Relaxed crystal structures

Sc3IrC4 (C2/m), relaxed in r2SCAN:
{"group": "C2/m", "cell": {"a": 5.604, "b": 12.225, "c": 5.605, "beta": 104.76}, "sites": [["Sc", "4g", 0, 0.1896, 0], ["Sc", "4h", 0, 0.3086, 0.5], ["Sc", "4i", 0.2379, 0, 0.7626], ["Ir", "4i", 0.2709, 0, 0.2709], ["C", "8j", 0.0808, 0.3714, 0.9184], ["C", "8j", 0.0815, 0.1276, 0.4186]]}

Sc5Al3 (C2/m), relaxed in r2SCAN:
{"group": "C2/m", "cell": {"a": 8.263, "b": 14.39, "c": 5.885, "beta": 91.42}, "sites": [["Sc", "4g", 0, 0.1481, 0], ["Sc", "4h", 0, 0.182, 0.5], ["Sc", "4i", 0.2672, 0, 0.2448], ["Sc", "8j", 0.1226, 0.3808, 0.256], ["Al", "4i", 0.0949, 0, 0.6936], ["Al", "8j", 0.1998, 0.2971, 0.7885]]}
